Relaxed structures from a DFT study of Si on Pd's site paired with one Pd vacancy in Pd2Si (P-62m)

They can include metastable forms and reference structures, such as a clean host or a free molecule. Learned potentials proposed many of the starting structures, and made any amorphous part.

A periodic cell (Pd94Si49), relaxed in r2SCAN:
143
Lattice="6.4714 -11.2088 0 -6.4714 -11.2088 0 0 0 -14.0048" pbc="T T T"
Pd -2.384 -15.33 -13.957
Si -0.023 -14.928 -13.988
Si -3.236 -13.07 -13.962
Si -3.223 -9.358 -13.996
Pd -2.407 -7.119 -13.976
Pd 4.048 -7.109 -13.999
Pd -2.334 -4.136 -13.979
Si 0.009 -3.728 -14
Pd 0.828 -1.492 -13.973
Pd -1.69 -11.188 -13.945
Pd -1.093 -20.131 -12.275
Pd 1.872 -18.972 -12.278
Si 3.226 -16.797 -12.253
Pd -3.929 -11.255 -12.259
Pd -0.718 -16.893 -12.245
Pd 2.028 -14.536 -12.23
Pd -1.233 -13.417 -12.228
Pd 5.103 -13.319 -12.207
Pd 2.532 -11.405 -12.225
Si 0.059 -11.209 -12.204
Si 6.452 -11.2 -12.233
Pd -1.114 -8.973 -12.19
Pd 1.76 -7.694 -12.231
Pd -0.664 -5.672 -12.239
Si 3.192 -5.615 -12.225
Pd 1.93 -3.42 -12.228
Si 3.237 -9.322 -11.312
Si -3.225 -9.353 -10.558
Si 0.012 -18.649 -10.533
Pd 1.508 -16.752 -10.511
Pd -2.369 -15.337 -10.527
Si -0.005 -14.916 -10.476
Si -3.246 -13.077 -10.542
Si 3.255 -13.109 -10.457
Pd -1.705 -11.19 -10.538
Pd -5.558 -9.754 -10.515
Si -0.048 -7.465 -10.465
Pd 3.997 -7.174 -10.459
Pd -2.454 -7.117 -10.531
Pd -2.322 -4.162 -10.499
Si 0.016 -3.744 -10.474
Pd 0.823 -1.484 -10.504
Pd 0.863 -12.668 -10.395
Pd 4.633 -11.08 -10.372
Pd 1.524 -5.609 -10.398
Pd 1.057 -9.667 -10.284
Pd -1.026 -20.056 -8.756
Pd 1.861 -18.97 -8.755
Si -3.204 -16.78 -8.755
Pd -0.716 -16.846 -8.754
Si 3.214 -16.837 -8.754
Pd -4.46 -14.551 -8.754
Pd 2.073 -14.566 -8.755
Pd -1.364 -13.385 -8.755
Pd 5.143 -13.361 -8.754
Pd -3.891 -11.259 -8.754
Si -6.437 -11.199 -8.754
Si -0.081 -11.203 -8.754
Pd -1.266 -8.993 -8.754
Pd -0.721 -5.777 -8.755
Si 3.104 -9.333 -8.748
Pd 1.057 -9.668 -7.222
Si 3.255 -13.109 -7.055
Pd 0.862 -12.669 -7.114
Pd 4.626 -11.076 -7.141
Pd 3.993 -7.18 -7.053
Pd 1.524 -5.609 -7.112
Si 0.011 -18.649 -6.979
Pd 1.507 -16.752 -6.998
Pd -2.369 -15.337 -6.982
Si -0.005 -14.916 -7.033
Si -3.246 -13.077 -6.967
Pd -1.705 -11.19 -6.97
Pd -5.559 -9.754 -6.995
Si -3.225 -9.353 -6.95
Si -0.049 -7.465 -7.044
Pd -2.455 -7.117 -6.977
Pd -2.323 -4.162 -7.01
Si 0.016 -3.744 -7.034
Pd 0.822 -1.484 -7.005
Si 3.235 -9.323 -6.18
Pd -0.719 -16.897 -5.266
Si 3.226 -16.797 -5.256
Pd 2.027 -14.535 -5.278
Pd -1.233 -13.418 -5.28
Pd 5.1 -13.316 -5.304
Pd 2.531 -11.411 -5.284
Pd -3.93 -11.255 -5.25
Si 0.059 -11.211 -5.304
Si 6.451 -11.199 -5.276
Pd -1.115 -8.973 -5.318
Pd 1.755 -7.691 -5.277
Pd -0.664 -5.671 -5.27
Si 3.191 -5.616 -5.285
Pd 1.93 -3.42 -5.282
Pd -1.09 -20.129 -5.234
Pd 1.87 -18.972 -5.232
Pd -2.383 -15.33 -3.552
Pd -1.69 -11.189 -3.563
Pd 1.517 -16.747 -3.504
Si -0.023 -14.929 -3.52
Si -3.236 -13.07 -3.547
Si 3.249 -13.102 -3.466
Pd 0.829 -12.708 -3.478
Pd 4.748 -11.164 -3.501
Pd -5.567 -9.749 -3.467
Pd 0.906 -9.744 -3.506
Si -3.223 -9.358 -3.513
Si -0.029 -7.473 -3.457
Pd -2.408 -7.119 -3.533
Pd 4.046 -7.109 -3.51
Pd 1.516 -5.566 -3.469
Pd -2.334 -4.135 -3.53
Si 0.009 -3.728 -3.508
Pd 0.828 -1.492 -3.537
Si 0.017 -18.646 -3.449
Si 3.236 -9.339 -3.296
Pd -1.196 -20.17 -1.752
Pd 1.918 -18.955 -1.752
Si -3.225 -16.771 -1.752
Pd -0.716 -16.778 -1.752
Pd 2.057 -14.568 -1.752
Pd -4.457 -14.547 -1.752
Pd -1.349 -13.392 -1.752
Pd -3.883 -11.304 -1.752
Pd 2.539 -11.287 -1.752
Si -6.445 -11.237 -1.752
Si -0.038 -11.217 -1.752
Pd -1.281 -9.028 -1.753
Pd 1.898 -7.764 -1.752
Pd -0.718 -5.673 -1.752
Si -3.225 -5.6 -1.752
Pd -1.262 -2.203 -1.752
Si 3.237 -9.339 -0.198
Si 0.017 -18.645 -0.054
Pd 1.517 -16.747 0
Si 3.249 -13.102 -0.036
Pd 0.83 -12.707 -0.025
Pd 4.748 -11.165 -0.003
Pd -5.567 -9.749 -0.037
Pd 0.905 -9.743 0.001
Si -0.029 -7.473 -0.045
Pd 1.516 -5.567 -0.035

A periodic cell (Pd94Si49), relaxed in r2SCAN:
143
Lattice="6.4714 -11.2088 0 -6.4714 -11.2088 0 0 0 -14.0048" pbc="T T T"
Si 0.002 -18.658 -14
Pd 1.506 -16.766 -14.002
Pd -2.39 -15.355 -13.958
Si -0.032 -14.939 -13.969
Si -3.23 -13.075 -13.969
Pd 0.827 -12.712 -13.99
Pd -1.697 -11.154 -13.97
Pd 0.892 -9.738 -14.002
Si 3.232 -9.351 -13.985
Si -0.024 -7.478 -14
Pd -2.392 -7.113 -13.975
Pd 1.515 -5.595 -14.003
Pd 0.842 -1.495 -13.998
Pd -1.206 -20.168 -12.269
Pd 1.921 -18.984 -12.282
Si 3.243 -16.794 -12.255
Pd 2.045 -14.571 -12.262
Pd -1.333 -13.388 -12.259
Pd 5.175 -13.401 -12.256
Pd -3.911 -11.267 -12.257
Si 0.007 -0.01 -12.26
Pd -0.733 -16.899 -12.239
Si 0.012 -11.183 -12.217
Pd 2.491 -11.248 -12.224
Pd 1.805 -7.798 -12.155
Pd -0.679 -5.62 -12.222
Si 3.185 -5.645 -12.222
Pd 1.913 -3.427 -12.228
Pd -1.089 -8.961 -12.146
Si 3.133 -9.373 -10.889
Si 0.01 -18.669 -10.586
Si 3.247 -13.086 -10.563
Pd -5.556 -9.745 -10.55
Pd 1.503 -16.773 -10.527
Pd -2.377 -15.348 -10.529
Si -0.028 -14.955 -10.527
Si -3.242 -13.072 -10.519
Pd 0.807 -12.719 -10.542
Pd -1.688 -11.168 -10.506
Pd 4.763 -11.13 -10.52
Si -3.211 -9.342 -10.538
Si -0.025 -7.445 -10.529
Pd -2.445 -7.096 -10.514
Pd -2.342 -4.123 -10.477
Si 0.015 -3.745 -10.45
Pd 0.832 -1.489 -10.494
Pd 3.991 -7.168 -10.441
Pd 1.534 -5.624 -10.403
Pd 2.519 -11.376 -8.878
Pd -1.007 -8.93 -8.888
Pd -0.986 -20.054 -8.769
Pd 1.872 -18.974 -8.759
Si 3.2 -16.816 -8.758
Pd -4.457 -14.562 -8.761
Pd 1.989 -14.579 -8.775
Pd -1.341 -13.388 -8.774
Si -6.457 -11.182 -8.756
Pd -3.901 -11.22 -8.771
Si 0.043 -11.158 -8.83
Pd -0.714 -5.72 -8.76
Pd -0.717 -16.88 -8.745
Si -3.197 -16.778 -8.74
Pd 5.126 -13.309 -8.738
Si 3.143 -9.104 -8.448
Si 3.245 -13.069 -7.066
Pd 0.81 -12.69 -7.07
Pd -1.661 -11.131 -7.07
Pd 1.114 -9.633 -7.133
Si -0.031 -7.468 -7.085
Pd 1.528 -5.587 -7.107
Si 0.004 -3.725 -7.059
Si 0.031 -18.646 -6.988
Pd 1.513 -16.753 -6.991
Pd -2.364 -15.33 -6.993
Si -0.013 -14.928 -7.031
Si -3.22 -13.043 -7.04
Pd 4.648 -10.999 -7.029
Pd -5.546 -9.762 -6.995
Si -3.223 -9.351 -6.95
Pd 3.974 -7.233 -7.028
Pd -2.429 -7.129 -7.025
Pd -2.346 -4.124 -7.032
Pd 0.836 -1.479 -7.022
Si 3.234 -9.332 -5.755
Pd -0.737 -16.904 -5.27
Pd -4.514 -14.592 -5.287
Pd 2.023 -14.54 -5.271
Pd -1.326 -13.36 -5.295
Pd 5.125 -13.321 -5.287
Pd -3.887 -11.275 -5.278
Si -6.461 -11.204 -5.271
Si 0.009 -11.216 -5.292
Pd -1.124 -8.976 -5.307
Pd 1.692 -7.632 -5.26
Pd -0.675 -5.658 -5.299
Si -3.223 -5.588 -5.275
Si 3.188 -5.588 -5.277
Pd -0.999 -20.063 -5.218
Pd 1.907 -18.98 -5.25
Pd 2.518 -11.507 -5.246
Pd 1.526 -16.758 -3.52
Pd -2.376 -15.325 -3.544
Si -0.023 -14.951 -3.526
Si -3.225 -13.065 -3.526
Pd 0.786 -12.731 -3.476
Pd -1.691 -11.176 -3.524
Pd 4.738 -11.133 -3.506
Pd -5.535 -9.755 -3.474
Pd 0.937 -9.747 -3.517
Si -3.205 -9.345 -3.494
Si -0.033 -7.461 -3.451
Pd -2.404 -7.107 -3.533
Pd 4.025 -7.132 -3.51
Pd 1.506 -5.533 -3.476
Pd -2.335 -4.142 -3.522
Si 0.002 -3.707 -3.534
Pd 0.847 -1.479 -3.529
Si 0.025 -18.641 -3.431
Si 3.239 -13.114 -3.447
Si 3.235 -9.337 -3
Si -3.238 -16.775 -1.756
Pd -0.716 -16.8 -1.765
Si -6.445 -11.226 -1.756
Pd -1.244 -9 -1.762
Si -3.233 -5.609 -1.754
Pd -1.262 -2.194 -1.771
Pd -1.152 -20.157 -1.741
Pd 1.921 -18.963 -1.742
Pd -4.454 -14.557 -1.746
Pd 2.032 -14.576 -1.75
Pd -1.358 -13.393 -1.722
Pd -3.89 -11.284 -1.741
Pd 2.526 -11.338 -1.739
Si -0.025 -11.222 -1.746
Pd 1.853 -7.737 -1.748
Pd -0.704 -5.678 -1.744
Si 3.248 -13.115 -0.012
Pd 4.747 -11.189 -0.005
Pd -5.582 -9.745 -0.005
Si -3.238 -9.342 -0.015
Pd 4.035 -7.114 -0.005
Pd -2.339 -4.146 -0.012
Si 0.016 -3.737 -0.014

A periodic cell (Pd94Si49), relaxed in r2SCAN:
143
Lattice="6.4714 -11.2088 0 -6.4714 -11.2088 0 0 0 -14.0048" pbc="T T T"
Pd 0.821 -20.935 -13.986
Pd -2.365 -18.293 -13.98
Pd -2.396 -15.284 -13.998
Si -3.26 -13.051 -13.988
Si -3.26 -9.364 -13.988
Pd -2.396 -7.131 -13.998
Pd -2.365 -4.123 -13.98
Pd 0.821 -1.481 -13.986
Pd -1.714 -11.208 -13.938
Pd 1.905 -18.999 -12.265
Si -3.242 -16.796 -12.265
Pd -0.673 -16.75 -12.273
Pd -3.973 -11.208 -12.268
Pd 2.562 -11.209 -12.257
Pd -0.673 -5.666 -12.273
Si -3.243 -5.62 -12.265
Pd 1.906 -3.417 -12.265
Pd 1.959 -14.581 -12.216
Pd -1.109 -13.454 -12.227
Pd 5.108 -13.338 -12.203
Si 0.09 -11.208 -12.245
Si 6.376 -11.208 -12.225
Pd 5.108 -9.078 -12.203
Pd -1.109 -8.962 -12.228
Pd 1.96 -7.835 -12.216
Si 3.261 -13.213 -10.558
Si -3.27 -13.06 -10.586
Pd -1.734 -11.208 -10.623
Si -3.271 -9.356 -10.586
Si 3.262 -9.203 -10.558
Pd 0.826 -20.949 -10.518
Si 0.021 -18.659 -10.525
Pd -2.331 -18.208 -10.501
Pd 1.531 -16.811 -10.498
Pd -2.403 -15.279 -10.54
Si 0.009 -14.916 -10.489
Si 0.009 -7.5 -10.489
Pd -2.403 -7.137 -10.54
Pd 1.531 -5.605 -10.498
Pd -2.331 -4.208 -10.501
Si 0.02 -3.756 -10.525
Pd 0.826 -1.467 -10.518
Pd 0.937 -12.627 -10.337
Pd 0.938 -9.789 -10.337
Pd 4.557 -11.208 -10.247
Pd -1.173 -20.091 -8.752
Si -3.22 -16.722 -8.755
Pd -0.669 -16.624 -8.755
Pd -0.669 -5.792 -8.755
Si -3.22 -5.694 -8.755
Pd -1.172 -2.325 -8.752
Pd 2.037 -14.636 -8.748
Pd -1.419 -13.344 -8.747
Si -6.413 -11.208 -8.746
Pd -3.905 -11.208 -8.738
Si -0.295 -11.208 -8.731
Si 2.406 -11.208 -8.668
Pd -1.416 -9.071 -8.748
Pd -4.529 -7.843 -8.746
Pd 2.037 -7.78 -8.748
Pd 1.942 -3.364 -8.746
Pd 4.542 -11.208 -7.247
Pd 0.944 -12.622 -7.123
Pd 0.944 -9.794 -7.122
Pd 0.801 -20.943 -6.965
Si 0.031 -18.648 -6.994
Pd -2.309 -18.181 -7.015
Pd 1.542 -16.799 -7
Pd -2.4 -15.271 -6.964
Si 0.02 -14.919 -7.003
Si 3.274 -13.254 -7.019
Si 3.275 -9.162 -7.019
Si 0.02 -7.497 -7.003
Pd -2.4 -7.144 -6.964
Pd 1.542 -5.617 -7
Pd -2.309 -4.235 -7.014
Si 0.031 -3.768 -6.994
Pd 0.801 -1.473 -6.965
Si -3.284 -13.059 -6.905
Pd -1.748 -11.207 -6.853
Si -3.284 -9.356 -6.906
Pd 2.04 -14.541 -5.282
Pd -1.081 -13.47 -5.278
Pd 5.009 -13.315 -5.3
Si 0.133 -11.208 -5.266
Si 6.308 -11.208 -5.287
Pd 5.009 -9.101 -5.3
Pd -1.08 -8.945 -5.278
Pd 2.041 -7.875 -5.282
Pd 1.898 -18.992 -5.238
Si -3.229 -16.793 -5.239
Pd -0.661 -16.743 -5.232
Pd -3.996 -11.207 -5.236
Pd -0.661 -5.674 -5.232
Si -3.229 -5.623 -5.239
Pd 1.899 -3.424 -5.238
Pd -1.718 -11.207 -3.6
Pd 0.794 -20.931 -3.543
Si 0.015 -18.653 -3.484
Pd -2.343 -18.266 -3.512
Pd 1.537 -16.782 -3.492
Pd -2.388 -15.277 -3.509
Si 0.009 -14.916 -3.474
Si -3.27 -13.05 -3.528
Pd 0.904 -12.666 -3.506
Pd 4.709 -11.208 -3.471
Pd 0.905 -9.75 -3.506
Si -3.27 -9.366 -3.528
Si 0.009 -7.5 -3.474
Pd -2.388 -7.139 -3.509
Pd 1.537 -5.634 -3.492
Pd -2.343 -4.15 -3.512
Si 0.015 -3.763 -3.484
Pd 0.795 -1.485 -3.543
Si 3.251 -13.11 -3.421
Si 3.251 -9.306 -3.421
Pd -1.253 -20.184 -1.753
Pd 1.939 -19.03 -1.757
Pd 1.997 -14.608 -1.758
Pd -1.308 -13.36 -1.76
Si -6.458 -11.208 -1.762
Pd -3.931 -11.208 -1.768
Si -0.036 -11.208 -1.772
Pd 2.541 -11.208 -1.774
Pd -1.307 -9.056 -1.759
Pd 1.997 -7.808 -1.758
Pd 1.939 -3.386 -1.757
Pd -1.252 -2.232 -1.753
Si -3.218 -16.789 -1.748
Pd -0.698 -16.761 -1.743
Pd -0.698 -5.655 -1.743
Si -3.218 -5.627 -1.748
Si 0.006 -18.663 -0.004
Pd 1.53 -16.791 -0.012
Si -0.007 -14.924 -0.039
Si 3.243 -13.079 -0.044
Pd 0.878 -12.685 -0.036
Pd 4.747 -11.208 -0.045
Pd 0.879 -9.731 -0.035
Si 3.243 -9.337 -0.044
Si -0.006 -7.492 -0.039
Pd 1.53 -5.625 -0.011
Si 0.006 -3.753 -0.003

A periodic cell (Pd94Si49), relaxed in r2SCAN:
143
Lattice="6.4714 -11.2088 0 -6.4714 -11.2088 0 0 0 -14.0048" pbc="T T T"
Pd 0.813 -20.916 -13.957
Pd -2.367 -15.31 -13.985
Si -3.25 -13.069 -13.959
Si -3.249 -9.349 -13.955
Pd -2.369 -7.106 -13.986
Pd 4.105 -7.112 -13.969
Pd -2.367 -4.097 -13.97
Pd 0.812 -1.501 -13.96
Pd -1.703 -11.211 -13.907
Pd 1.934 -18.989 -12.264
Pd -0.669 -16.834 -12.267
Si 3.236 -16.8 -12.255
Pd -3.969 -11.213 -12.272
Pd -0.669 -5.584 -12.268
Si 3.237 -5.616 -12.255
Pd 1.936 -3.425 -12.264
Pd 1.958 -14.563 -12.2
Pd -1.075 -13.476 -12.219
Si 0.125 -11.209 -12.237
Pd 2.648 -11.207 -12.155
Si 6.382 -11.21 -12.215
Pd -1.084 -8.946 -12.223
Pd 1.955 -7.851 -12.202
Pd 5.006 -13.233 -12.135
Pd 5.003 -9.188 -12.131
Si -3.253 -13.079 -10.599
Pd -1.728 -11.21 -10.634
Si -3.252 -9.34 -10.602
Pd 0.826 -20.937 -10.544
Si -0.001 -18.673 -10.523
Pd -2.363 -18.252 -10.496
Pd 1.529 -16.817 -10.499
Pd -2.372 -15.307 -10.538
Si 0.03 -14.926 -10.473
Si 3.293 -13.101 -10.459
Si 3.292 -9.318 -10.452
Si 0.029 -7.489 -10.478
Pd -2.372 -7.11 -10.54
Pd 1.529 -5.599 -10.5
Pd -2.361 -4.167 -10.496
Si 0 -3.744 -10.52
Pd 0.823 -1.481 -10.541
Pd 0.946 -12.621 -10.338
Pd 0.939 -9.79 -10.343
Pd 5.186 -13.394 -8.859
Pd 5.195 -9.015 -8.857
Si -3.223 -16.756 -8.759
Pd -0.681 -16.723 -8.752
Pd -4.51 -14.575 -8.775
Pd -1.381 -13.366 -8.76
Pd -3.913 -11.21 -8.778
Si 6.447 -11.207 -8.842
Pd -1.387 -9.053 -8.759
Pd -4.509 -7.843 -8.775
Si -3.222 -5.663 -8.759
Pd -0.68 -5.699 -8.753
Pd 1.978 -14.653 -8.738
Si -0.292 -11.207 -8.742
Si 2.439 -11.2 -8.711
Pd 1.974 -7.764 -8.737
Pd 4.569 -11.205 -7.225
Pd 0.917 -12.63 -7.129
Pd 0.914 -9.784 -7.125
Pd 0.785 -1.47 -7.051
Pd 0.788 -20.948 -7.05
Si 0.015 -18.668 -7.008
Pd -2.338 -18.249 -7.016
Pd 1.534 -16.829 -7.008
Pd -2.395 -15.293 -6.989
Si 0.007 -14.934 -7.023
Si -3.298 -13.067 -6.976
Si -3.297 -9.351 -6.974
Si 0.005 -7.482 -7.02
Pd -2.395 -7.124 -6.987
Pd 1.534 -5.587 -7.008
Pd -2.336 -4.169 -7.018
Si 0.016 -3.749 -7.007
Si 3.252 -13.191 -6.912
Pd -1.759 -11.21 -6.892
Si 3.248 -9.224 -6.9
Pd 1.927 -19.028 -5.26
Si -3.239 -16.79 -5.252
Pd 1.945 -14.602 -5.287
Pd -1.144 -13.459 -5.273
Pd 5.14 -13.348 -5.292
Pd -3.997 -11.212 -5.278
Si 6.405 -11.209 -5.293
Pd 5.145 -9.066 -5.292
Pd -1.151 -8.963 -5.272
Pd 1.939 -7.81 -5.284
Si -3.238 -5.624 -5.252
Pd 1.928 -3.388 -5.259
Pd -0.679 -16.759 -5.245
Si 0.054 -11.21 -5.248
Pd 2.548 -11.209 -5.231
Pd -0.679 -5.656 -5.244
Pd -1.737 -11.21 -3.571
Pd 0.839 -20.937 -3.514
Si 0.004 -18.675 -3.505
Pd -2.372 -18.299 -3.535
Pd 1.527 -16.81 -3.495
Pd -2.392 -15.304 -3.501
Si -0.006 -14.94 -3.466
Si -3.257 -13.065 -3.521
Si 3.244 -13.075 -3.462
Pd 0.867 -12.696 -3.472
Pd 4.765 -11.207 -3.474
Pd 0.865 -9.72 -3.474
Si -3.256 -9.353 -3.523
Si 3.243 -9.341 -3.461
Si -0.007 -7.476 -3.465
Pd -2.393 -7.113 -3.502
Pd 1.528 -5.605 -3.493
Pd -2.371 -4.119 -3.534
Si 0.004 -3.741 -3.503
Pd 0.837 -1.48 -3.512
Pd -1.242 -20.182 -1.756
Pd 1.987 -14.616 -1.753
Pd 2.55 -11.206 -1.767
Pd 1.986 -7.801 -1.752
Pd -1.246 -2.233 -1.756
Si -3.216 -16.81 -1.744
Pd -0.702 -16.803 -1.747
Pd -4.507 -14.595 -1.734
Pd -1.315 -13.368 -1.741
Si -6.436 -11.207 -1.741
Pd -3.919 -11.207 -1.715
Si -0.05 -11.208 -1.749
Pd -1.319 -9.051 -1.741
Pd -4.51 -7.821 -1.734
Si -3.217 -5.608 -1.745
Pd -0.703 -5.616 -1.747
Si 0.013 -18.652 -0.021
Pd 1.539 -16.783 -0.004
Si 0.014 -14.924 -0.023
Si 3.257 -13.062 -0.045
Pd 0.9 -12.673 -0.024
Pd 4.769 -11.208 -0.049
Pd 0.898 -9.743 -0.023
Si 3.255 -9.355 -0.043
Si 0.014 -7.492 -0.022
Pd 1.539 -5.632 -0.004
Si 0.012 -3.765 -0.023

A periodic cell (Pd94Si49), relaxed in r2SCAN:
143
Lattice="6.4714 -11.2088 0 -6.4714 -11.2088 0 0 0 -14.0048" pbc="T T T"
Si 3.226 -9.35 -13.998
Si -0.052 -7.482 -14.003
Pd -1.167 -20.189 -12.264
Pd 1.86 -18.968 -12.259
Si -3.235 -16.782 -12.255
Pd -1.273 -9.05 -12.253
Pd 1.844 -7.736 -12.293
Pd -0.72 -5.682 -12.267
Pd -0.706 -16.814 -12.245
Si 3.217 -16.816 -12.246
Pd 2.029 -14.571 -12.226
Pd -4.461 -14.545 -12.246
Pd -1.27 -13.437 -12.221
Pd 5.143 -13.372 -12.216
Pd 2.535 -11.36 -12.241
Pd -3.915 -11.306 -12.245
Si -0.004 -11.256 -12.233
Si -0.012 -0.019 -12.233
Si 3.213 -9.339 -11.041
Si -0.045 -7.479 -10.586
Si 0.009 -18.666 -10.548
Pd 1.507 -16.766 -10.481
Pd -2.371 -15.348 -10.467
Si -0.009 -14.928 -10.461
Si -3.25 -13.092 -10.472
Si 3.246 -13.127 -10.485
Pd -1.703 -11.225 -10.47
Pd -5.569 -9.77 -10.523
Pd 0.924 -9.768 -10.492
Si -3.226 -9.386 -10.503
Pd -2.432 -7.147 -10.513
Pd 4.026 -7.145 -10.515
Pd 1.514 -5.549 -10.542
Pd -2.334 -4.168 -10.476
Si -0.003 -3.732 -10.519
Pd 0.8 -1.492 -10.468
Pd 0.875 -12.688 -10.431
Pd 4.657 -11.135 -10.397
Pd -1.047 -20.105 -8.759
Pd 1.883 -19.006 -8.758
Pd 1.7 -7.682 -8.786
Pd -0.685 -5.744 -8.769
Pd -0.739 -16.942 -8.735
Pd -4.503 -14.595 -8.748
Pd 2.065 -14.563 -8.726
Pd -1.246 -13.434 -8.72
Pd 5.087 -13.325 -8.692
Pd -3.917 -11.277 -8.744
Si 0.03 -11.217 -8.728
Si 6.456 -11.206 -8.72
Pd -1.164 -9.009 -8.721
Si -3.241 -5.651 -8.749
Si 3.215 -5.629 -8.738
Si 3.148 -9.522 -8.46
Si -0.026 -18.668 -7.006
Pd 1.5 -16.78 -7.004
Pd -2.367 -15.36 -7.004
Si 0.007 -14.922 -7.005
Si 3.249 -13.168 -7.003
Si -3.235 -13.1 -7.004
Pd 0.925 -12.648 -7.004
Pd -1.694 -11.218 -7.004
Pd 4.406 -11.051 -6.999
Pd -5.564 -9.77 -7.003
Pd 1.133 -9.795 -7.001
Si -3.214 -9.382 -7.004
Si -0.026 -7.496 -7.002
Pd 3.939 -7.288 -7.008
Pd -2.428 -7.153 -7.003
Pd 1.512 -5.556 -7.003
Pd -2.314 -4.212 -7.003
Si 0.002 -3.738 -7.002
Pd 0.818 -1.497 -7.003
Si 3.144 -9.538 -5.52
Pd -0.741 -16.948 -5.274
Pd -4.5 -14.593 -5.259
Pd 2.064 -14.563 -5.281
Pd -1.246 -13.435 -5.288
Pd 5.089 -13.327 -5.313
Pd -3.917 -11.276 -5.263
Si 0.028 -11.219 -5.279
Si 6.457 -11.206 -5.287
Pd -1.164 -9.011 -5.284
Si -3.243 -5.651 -5.258
Si 3.217 -5.631 -5.27
Pd -1.048 -20.101 -5.25
Pd 1.881 -19.005 -5.25
Pd 1.706 -7.683 -5.221
Pd -0.686 -5.746 -5.238
Pd 0.874 -12.689 -3.576
Pd 4.648 -11.13 -3.618
Si 0.008 -18.666 -3.46
Pd 1.506 -16.766 -3.526
Pd -2.371 -15.349 -3.541
Si -0.009 -14.929 -3.546
Si -3.25 -13.092 -3.535
Si 3.245 -13.128 -3.524
Pd -1.702 -11.225 -3.536
Pd -5.57 -9.77 -3.486
Pd 0.931 -9.769 -3.519
Si -3.226 -9.387 -3.503
Pd -2.432 -7.148 -3.494
Pd 4.024 -7.148 -3.489
Pd 1.514 -5.548 -3.467
Pd -2.334 -4.169 -3.53
Si -0.004 -3.732 -3.488
Pd 0.8 -1.491 -3.538
Si -0.045 -7.479 -3.425
Si 3.213 -9.338 -2.938
Si -3.237 -16.781 -1.752
Pd -0.706 -16.814 -1.762
Si 3.216 -16.817 -1.761
Pd 2.028 -14.571 -1.78
Pd -4.461 -14.546 -1.761
Pd -1.269 -13.438 -1.785
Pd 5.138 -13.367 -1.795
Pd 2.535 -11.367 -1.765
Pd -3.915 -11.304 -1.763
Si -0.002 -11.256 -1.775
Si 6.458 -11.227 -1.775
Pd -1.268 -9.049 -1.756
Pd -1.161 -20.187 -1.742
Pd 1.859 -18.969 -1.748
Pd 1.836 -7.732 -1.713
Pd -0.719 -5.683 -1.741
Si 0.022 -18.658 0.001
Pd 1.517 -16.756 -0.001
Pd -2.375 -15.332 -0.001
Si -0.018 -14.941 -0.001
Si -3.257 -13.083 -0.002
Si 3.24 -13.116 0.001
Pd 0.832 -12.727 0
Pd -1.704 -11.242 -0.002
Pd 4.739 -11.185 -0.001
Pd -5.574 -9.765 0
Pd 0.879 -9.767 -0.001
Si -3.23 -9.389 -0.003
Pd -2.438 -7.132 -0.002
Pd 4.071 -7.11 -0.003
Pd 1.505 -5.541 0
Pd -2.357 -4.14 -0.003
Si -0.015 -3.721 -0.002
Pd 0.8 -1.491 -0.003
